Relaxed surfaces of Te4Sc3 (Cmmm)

Miller indices refer to the conventional cell with roughly a = 8.2 Å, b = 11.6 Å, c = 4.1 Å. A slab's termination, or an adsorbate's site, needn't be the most stable one. Unless it was free, the lattice is the bulk crystal's, which may come from another functional.

A (010) slab (18 Sc and 24 Te atoms), relaxed in r2SCAN+rVV10:
42
Lattice="4.1074 0 0 0 16.6422 0 0 0 32.1412" pbc="T T F"
Te 0 2.076 7.437
Te 0 14.691 7.363
Sc 2.054 0.058 7.681
Te 2.054 8.31 9.846
Te 2.054 12.356 10.099
Te 2.054 4.3 10.229
Sc 0 14.509 10.183
Sc 0 2.155 10.265
Te 2.054 0.011 10.527
Sc 0 10.307 10.48
Sc 0 6.348 10.581
Sc 2.054 12.407 13.126
Te 0 14.478 13.074
Te 0 2.158 13.178
Te 0 10.286 13.21
Sc 2.054 4.22 13.255
Te 0 6.335 13.32
Sc 0 14.54 15.937
Te 2.054 16.631 15.929
Sc 0 2.08 16.071
Te 2.054 8.333 16.082
Sc 0 10.401 16.071
Te 2.054 12.469 16.059
Te 2.054 4.171 16.212
Sc 0 6.262 16.204
Te 0 14.467 18.821
Te 0 10.517 18.931
Sc 2.054 16.583 18.886
Te 0 2.002 18.963
Sc 2.054 8.395 19.015
Te 0 6.324 19.068
Te 2.054 4.15 21.614
Sc 0 14.455 21.56
Sc 0 10.496 21.661
Sc 0 2.006 21.876
Te 2.054 16.503 21.913
Sc 0 6.293 21.958
Te 2.054 8.446 22.042
Te 2.054 12.492 22.295
Sc 2.054 4.102 24.46
Te 0 2.084 24.704
Te 0 6.112 24.778

A (150) slab (30 Sc and 40 Te atoms), relaxed in r2SCAN+rVV10:
70
Lattice="8.2149 0 0 0 21.582 0 0 0 25.9791" pbc="T T F"
Te 0 9.994 7.836
Te 4.107 9.993 7.828
Sc 0 0.563 8.011
Te 2.143 20.491 7.961
Te 6.072 20.491 7.961
Sc 2.054 8.115 8.613
Sc 6.161 8.115 8.613
Te 2.04 16.617 8.79
Te 6.175 16.617 8.79
Te 0 6.092 8.87
Te 4.107 6.091 8.872
Sc 4.107 18.629 8.97
Sc 0 18.722 8.95
Sc 4.107 14.916 9.944
Te 2.055 12.858 10.04
Te 6.16 12.858 10.04
Sc 0 14.907 9.956
Te 4.107 1.886 10.16
Te 0 1.994 10.285
Sc 0 10.816 10.547
Sc 4.107 10.817 10.539
Sc 2.104 21.539 10.854
Sc 6.111 21.539 10.854
Te 2.055 8.848 11.357
Te 6.16 8.848 11.357
Sc 0 6.723 11.64
Sc 4.107 6.727 11.623
Te 4.107 19.512 11.564
Te 0 19.558 11.56
Te 2.057 4.746 12.281
Te 6.158 4.746 12.281
Te 0 15.622 12.603
Te 4.107 15.618 12.598
Sc 4.107 2.726 12.878
Sc 2.054 13.561 12.99
Sc 6.161 13.561 12.99
Sc 0 2.815 13.102
Te 0 11.505 13.381
Te 4.107 11.501 13.376
Te 2.051 0.794 13.698
Te 6.164 0.794 13.698
Sc 4.107 20.399 14.34
Te 0 7.611 14.415
Te 4.107 7.565 14.419
Sc 0 20.396 14.356
Te 2.053 18.274 14.622
Te 6.162 18.274 14.622
Sc 2.004 5.584 15.125
Sc 6.211 5.584 15.125
Sc 0 16.306 15.44
Sc 4.107 16.307 15.432
Te 4.107 3.547 15.694
Te 0 3.655 15.82
Te 2.053 14.265 15.939
Te 6.162 14.265 15.939
Sc 0 12.206 16.035
Sc 4.107 12.216 16.024
Sc 4.107 8.401 17.029
Sc 0 8.493 17.009
Te 0 21.031 17.108
Te 4.107 21.031 17.11
Te 2.068 10.505 17.189
Te 6.147 10.505 17.189
Sc 2.053 19.008 17.366
Sc 6.162 19.008 17.366
Sc 4.107 4.977 17.968
Te 1.964 6.631 18.018
Te 6.25 6.631 18.018
Te 4.107 17.129 18.143
Te 0 17.129 18.151

A (110) slab (12 Sc and 16 Te atoms), relaxed in r2SCAN+rVV10:
28
Lattice="7.095 0 0 0 8.2149 0 0 0 28.3805" pbc="T T F"
Sc 5.905 0 8.126
Te 1.304 0 9.084
Te 4.662 2.166 9.072
Te 1.175 4.107 9.1
Te 4.662 6.049 9.072
Sc 3.63 0 10.828
Sc 0.016 2.115 10.813
Sc 3.436 4.107 10.838
Sc 0.016 6.1 10.813
Te 5.92 0 12.501
Te 5.842 4.107 12.502
Te 2.389 2.028 12.555
Te 2.389 6.186 12.555
Sc 1.113 0 14.224
Sc 1.102 4.107 14.156
Te 6.921 2.079 15.825
Te 6.921 6.136 15.825
Te 3.468 0 15.879
Te 3.39 4.107 15.88
Sc 5.874 0 17.543
Sc 2.199 1.992 17.568
Sc 5.681 4.107 17.552
Sc 2.199 6.223 17.568
Te 1.04 0 19.281
Te 4.648 1.941 19.308
Te 0.911 4.107 19.296
Te 4.648 6.274 19.308
Sc 3.406 4.107 20.254

A (130) slab (24 Sc and 32 Te atoms), relaxed in r2SCAN+rVV10:
56
Lattice="8.2149 0 0 0 13.7412 0 0 0 28.8208" pbc="T T F"
Te 2.033 9.529 7.839
Te 6.182 9.529 7.839
Te 0 3.162 8.324
Te 4.107 3.248 8.259
Sc 0 10.885 9.108
Sc 0 7.898 9.203
Sc 4.107 8.28 9.334
Sc 2.157 1.576 9.415
Sc 6.058 1.576 9.415
Te 2.131 6.214 9.964
Te 6.084 6.214 9.964
Te 4.107 13.291 10.004
Te 0 13.466 10.032
Sc 0 4.44 10.871
Sc 4.107 4.388 10.933
Te 0 9.465 11.642
Te 4.107 9.542 11.783
Te 2.037 2.654 12.055
Te 6.178 2.654 12.055
Sc 2.078 7.581 12.628
Sc 6.137 7.581 12.628
Sc 4.107 0.653 12.662
Sc 0 0.657 12.798
Te 0 5.745 13.479
Te 4.107 5.684 13.484
Te 2.061 12.491 13.498
Te 6.154 12.491 13.498
Sc 4.107 10.649 14.442
Sc 0 10.651 14.379
Te 4.107 1.814 15.341
Te 0 1.874 15.336
Te 2.046 8.809 15.323
Te 6.168 8.809 15.323
Sc 4.107 6.902 16.023
Sc 0 6.905 16.159
Sc 2.03 13.718 16.193
Sc 6.185 13.718 16.193
Te 2.071 4.905 16.766
Te 6.144 4.905 16.766
Te 0 11.757 17.038
Te 4.107 11.834 17.179
Sc 4.107 3.118 17.95
Sc 0 3.17 17.888
Te 4.107 7.833 18.789
Te 0 8.008 18.816
Te 1.977 1.344 18.857
Te 6.238 1.344 18.857
Sc 1.951 5.983 19.405
Sc 6.264 5.983 19.405
Sc 0 13.019 19.487
Sc 4.107 13.402 19.618
Sc 4.107 10.415 19.713
Te 4.107 4.396 20.497
Te 0 4.31 20.561
Te 2.074 11.771 20.982
Te 6.141 11.771 20.982

A (010) slab (9 Sc and 12 Te atoms), relaxed in r2SCAN+rVV10 with the first 7 atoms held:
21
Lattice="4.1074 0 0 0 8.3211 0 0 0 29.3484" pbc="T T F"
Te 0 2.072 13.197
Sc 2.054 4.161 13.197
Te 0 6.249 13.197
Te 2.054 0 15.99
Sc 0 2.08 16.071
Sc 0 6.241 16.071
Te 2.054 4.161 16.151
Te 0 2.012 7.442
Te 0 6.309 7.442
Sc 2.054 0 7.679
Te 2.054 4.161 10.243
Sc 0 2.088 10.264
Sc 0 6.233 10.264
Te 2.054 0 10.541
Te 0 2.113 18.935
Te 0 6.208 18.935
Sc 2.054 0 18.979
Sc 0 2.113 21.663
Sc 0 6.208 21.663
Te 2.054 0 22.065
Te 2.054 4.161 22.271
